Relaxed structures: Ir(001) on MoO3(100) (molybdite structure)

The metal film is strained to fit the substrate, and the learned potential PET-MAD placed it. DFT then relaxed the substrate's upper half and the film's two nearest planes, with the rest of the film rigid.

The substrate's slab alone (20 Mo and 60 O atoms), relaxed in r2SCAN+rVV10:
80
Lattice="-7.3532 3.9052 0 -3.6766 -7.8103 0 0 0 31.988" pbc="T T F"
O -4.598 -5.724 5.5
O -8.274 -1.819 5.5
O -4.598 -1.819 5.5
O -0.921 -1.819 5.5
O -4.598 2.086 5.5
Mo -4.598 -5.56 7.159
Mo -8.274 -1.655 7.159
Mo -4.598 -1.655 7.159
Mo -0.921 -1.655 7.159
Mo -4.598 2.25 7.159
O -8.274 -3.825 7.38
O -4.598 -3.825 7.38
O -8.274 0.08 7.38
O -4.598 0.08 7.38
O -0.921 0.08 7.38
O -6.436 -5.859 7.696
O -2.76 -5.859 7.696
O -6.436 -1.954 7.696
O -2.76 -1.954 7.696
O -6.436 1.951 7.696
O -4.597 -5.857 9.528
O -8.274 -1.952 9.528
O -4.597 -1.952 9.528
O -0.921 -1.952 9.528
O -4.597 1.953 9.528
O -10.112 -3.985 9.838
O -6.436 -3.985 9.838
O -2.759 -3.985 9.838
O -6.436 -0.08 9.838
O -2.759 -0.08 9.838
Mo -6.435 -6.161 10.062
Mo -10.112 -2.256 10.062
Mo -6.435 -2.256 10.062
Mo -2.759 -2.256 10.062
Mo -6.435 1.65 10.062
O -6.434 -5.992 11.723
O -10.111 -2.087 11.723
O -6.434 -2.087 11.723
O -2.758 -2.087 11.723
O -6.434 1.818 11.723
O -8.272 -4.04 12.405
O -4.596 -4.04 12.405
O -8.272 -0.135 12.405
O -4.596 -0.135 12.405
O -0.919 -0.135 12.405
Mo -8.274 -4.209 14.065
Mo -4.597 -4.209 14.065
Mo -8.274 -0.304 14.065
Mo -4.597 -0.304 14.065
Mo -0.921 -0.304 14.065
O -4.598 -5.938 14.288
O -8.274 -2.033 14.288
O -4.598 -2.033 14.288
O -8.274 1.872 14.288
O -4.598 1.872 14.288
O -10.112 -3.905 14.599
O -6.436 -3.905 14.599
O -2.759 -3.905 14.599
O -6.436 0 14.599
O -2.759 0 14.599
O -8.275 -3.907 16.428
O -4.598 -3.907 16.428
O -8.275 -0.002 16.428
O -4.598 -0.002 16.428
O -0.921 -0.002 16.428
O -6.436 -5.777 16.744
O -2.76 -5.777 16.744
O -6.436 -1.872 16.744
O -2.76 -1.872 16.744
O -6.436 2.033 16.744
Mo -10.113 -3.607 16.965
Mo -6.437 -3.607 16.965
Mo -2.76 -3.607 16.965
Mo -6.437 0.298 16.965
Mo -2.76 0.298 16.965
O -10.113 -3.771 18.621
O -6.437 -3.771 18.621
O -2.76 -3.771 18.621
O -6.437 0.134 18.621
O -2.76 0.134 18.621

The strained film alone (40 Ir atoms), relaxed in r2SCAN+rVV10:
40
Lattice="-7.3532 3.9052 0 -3.6766 -7.8103 0 0 0 31.988" pbc="T T F"
Ir -3.071 -5.943 20.878
Ir -5.644 -5.552 20.878
Ir -8.218 -5.162 20.878
Ir -2.703 -3.209 20.878
Ir -5.277 -2.818 20.878
Ir -7.85 -2.428 20.878
Ir -2.335 -0.475 20.878
Ir -4.909 -0.085 20.878
Ir -7.483 0.306 20.878
Ir -7.115 3.039 20.878
Ir -4.541 -7.114 22.729
Ir -4.173 -4.381 22.729
Ir -6.747 -3.99 22.729
Ir -9.32 -3.6 22.729
Ir -1.232 -2.038 22.729
Ir -3.805 -1.647 22.729
Ir -6.379 -1.257 22.729
Ir -8.953 -0.866 22.729
Ir -3.438 1.086 22.729
Ir -6.011 1.477 22.729
Ir -3.07 -5.942 24.685
Ir -5.643 -5.552 24.685
Ir -8.217 -5.161 24.685
Ir -2.702 -3.209 24.685
Ir -5.276 -2.818 24.685
Ir -7.849 -2.428 24.685
Ir -2.335 -0.475 24.685
Ir -4.908 -0.085 24.685
Ir -7.482 0.306 24.685
Ir -7.114 3.04 24.685
Ir -4.54 -7.114 26.602
Ir -4.173 -4.38 26.602
Ir -6.746 -3.99 26.602
Ir -9.32 -3.599 26.602
Ir -1.232 -2.037 26.602
Ir -3.805 -1.647 26.602
Ir -6.379 -1.256 26.602
Ir -8.952 -0.866 26.602
Ir -3.437 1.087 26.602
Ir -6.011 1.478 26.602
